Relaxed surfaces of Zr5In3 (P63/mcm)

Miller indices refer to the conventional cell with roughly a = 8.5 Å, c = 5.9 Å. A slab's termination, or an adsorbate's site, needn't be the most stable one. Unless it was free, the lattice is the bulk crystal's, which may come from another functional.

A (11-21) slab (24 In and 40 Zr atoms, net moment 7.6 μB), relaxed in r2SCAN with the first 23 atoms held:
64
Lattice="10.3432 0 0 0.224 10.3408 0 0 0 27.8783" pbc="T T F"
In 8.812 1.564 11.571
Zr 1.429 2.062 11.711
Zr 8.475 8.957 11.711
In 1.091 9.454 11.851
In 1.346 5.024 12.207
In 5.515 9.104 12.207
Zr 3.301 7.196 12.476
Zr 3.082 0.379 13.434
Zr 4.115 3.875 13.382
Zr 6.604 6.311 13.382
Zr 10.122 7.268 13.434
Zr 6.6 1.336 13.486
Zr 9.088 3.772 13.486
Zr 9.902 0.451 14.392
In 1.514 2.623 14.661
In 7.912 8.884 14.661
In 1.993 8.533 15.017
Zr 1.431 5.585 15.157
Zr 4.953 9.031 15.157
In 4.391 6.083 15.297
In 4.646 1.653 15.653
In 8.814 5.732 15.653
Zr 6.601 3.825 15.922
In 1.324 4.997 7.846
In 5.543 9.125 7.846
In 5.585 4.862 8.088
Zr 5.073 1.927 8.253
In 8.082 2.311 8.321
Zr 8.531 5.311 8.253
Zr 3.333 7.163 8.325
In 2.155 2.083 8.754
In 8.438 8.231 8.754
Zr 10.147 0.201 9.277
Zr 6.639 0.299 9.966
Zr 10.124 3.71 9.966
Zr 0.777 7.167 9.99
Zr 3.385 9.719 9.99
Zr 3.406 4.676 10.129
Zr 5.818 7.037 10.129
Zr 6.658 3.766 10.901
In 4.403 1.922 11.19
In 8.551 5.98 11.19
Zr 2.056 0.473 16.893
Zr 7.399 0.519 16.869
Zr 9.888 2.954 16.869
Zr 10.05 8.296 16.893
Zr 3.066 3.895 16.966
Zr 6.607 7.36 16.966
Zr 3.038 7.465 17.754
In 0.751 5.558 17.933
In 4.994 9.71 17.933
In 5.271 5.183 18.539
Zr 4.74 2.24 18.651
Zr 8.225 5.65 18.651
Zr 9.949 0.403 18.862
In 7.736 2.664 18.952
In 1.826 2.352 19.344
In 8.176 8.566 19.344
Zr 0.654 7.566 19.974
Zr 2.989 9.85 19.974
Zr 2.76 5.283 20.076
Zr 5.226 7.695 20.076
Zr 6.2 0.36 20.241
Zr 10.073 4.15 20.241

A (20-21) slab (48 In and 80 Zr atoms), relaxed in r2SCAN with the first 44 atoms held:
128
Lattice="14.4682 0 0 5.0335 16.3125 0 0 0 27.2394" pbc="T T F"
Zr 1.056 0.724 11.37
Zr 3.573 8.88 11.37
Zr 14.942 4.319 11.537
Zr 17.459 12.475 11.537
In 12.767 2.285 11.938
In 15.284 10.441 11.938
In 9.884 4.118 12.178
In 12.4 12.274 12.178
Zr 7.708 2.084 12.579
Zr 10.225 10.241 12.579
Zr 7.126 5.68 12.746
Zr 9.643 13.836 12.746
In 2.649 2.704 12.837
Zr 3.573 5.724 12.841
In 5.166 10.861 12.837
Zr 6.09 13.88 12.841
Zr 15.099 7.685 12.926
Zr 17.616 15.841 12.926
Zr 12.584 5.043 13.101
Zr 15.1 13.2 13.101
In 11.939 7.949 13.493
In 14.456 16.105 13.493
In 8.511 8.067 13.747
In 11.027 16.223 13.747
Zr 5.35 2.816 14.139
Zr 7.866 10.972 14.139
Zr 2.834 0.175 14.313
Zr 5.351 8.331 14.313
Zr 14.36 2.135 14.399
In 15.284 5.155 14.402
Zr 16.877 10.292 14.399
In 17.801 13.311 14.402
Zr 10.807 2.179 14.493
Zr 13.324 10.336 14.493
Zr 10.225 5.775 14.661
Zr 12.742 13.931 14.661
In 8.05 3.741 15.061
In 10.566 11.897 15.061
In 5.166 5.574 15.301
In 7.683 13.73 15.301
Zr 2.991 3.54 15.702
Zr 5.508 11.697 15.702
Zr 2.409 7.136 15.87
Zr 4.925 15.292 15.87
In 3.163 5.316 7.6
In 5.68 13.473 7.6
Zr 0.413 0.031 8.108
Zr 2.93 8.187 8.108
In 9.863 2.283 8.167
In 12.38 10.439 8.167
Zr 14.669 5.72 8.305
Zr 17.186 13.876 8.305
Zr 5.174 3.116 8.463
Zr 11.755 7.374 8.474
Zr 7.691 11.272 8.463
Zr 14.272 15.53 8.474
In 3.16 0.808 8.701
In 5.677 8.964 8.701
Zr 8.091 7.088 8.914
Zr 10.608 15.245 8.914
In 14.32 2.795 9.037
In 16.837 10.951 9.037
Zr 12.272 0.596 9.306
Zr 14.788 8.752 9.306
In 7.301 1.296 9.575
In 9.817 9.453 9.575
Zr 11.671 4.294 9.684
Zr 14.188 12.451 9.684
Zr 8.133 4.262 9.843
Zr 10.65 12.418 9.843
Zr 2.771 3.503 9.917
Zr 5.233 6.241 9.926
Zr 5.288 11.659 9.917
Zr 7.75 14.398 9.926
In 2.158 6.511 10.404
In 4.674 14.667 10.404
In 13.215 6.621 10.766
In 15.732 14.777 10.766
Zr 10.045 1.348 10.998
Zr 12.562 9.504 10.998
Zr 10.091 6.924 11.246
Zr 12.608 15.08 11.246
Zr 4.632 0.718 11.295
In 5.462 3.693 11.328
Zr 7.149 8.874 11.295
In 7.979 11.85 11.328
In 12.471 4.166 15.912
Zr 13.301 7.142 15.945
In 14.988 12.322 15.912
Zr 15.818 15.298 15.945
Zr 7.842 0.936 15.993
Zr 10.359 9.092 15.993
Zr 7.888 6.511 16.241
Zr 10.405 14.668 16.241
In 4.718 1.238 16.474
In 7.235 9.395 16.474
In 1.307 1.348 16.836
In 3.824 9.504 16.836
Zr 12.7 1.618 17.314
Zr 15.162 4.357 17.323
Zr 15.217 9.774 17.314
Zr 17.679 12.513 17.323
Zr 9.8 3.597 17.397
Zr 12.317 11.754 17.397
Zr 6.262 3.565 17.556
Zr 8.779 11.721 17.556
In 10.633 6.563 17.664
In 13.149 14.719 17.664
Zr 5.662 7.264 17.934
Zr 8.178 15.42 17.934
In 3.613 5.065 18.202
In 6.13 13.221 18.202
Zr 9.842 0.771 18.326
Zr 12.359 8.927 18.326
In 14.773 7.051 18.538
In 17.29 15.208 18.538
Zr 6.178 0.485 18.766
Zr 12.759 4.743 18.776
Zr 8.695 8.642 18.766
Zr 15.276 12.9 18.776
Zr 3.264 2.139 18.935
Zr 5.781 10.295 18.935
In 8.07 5.576 19.072
Zr 3.052 7.829 19.132
In 10.587 13.733 19.072
Zr 5.568 15.985 19.132
In 14.77 2.543 19.64
In 17.287 10.699 19.64
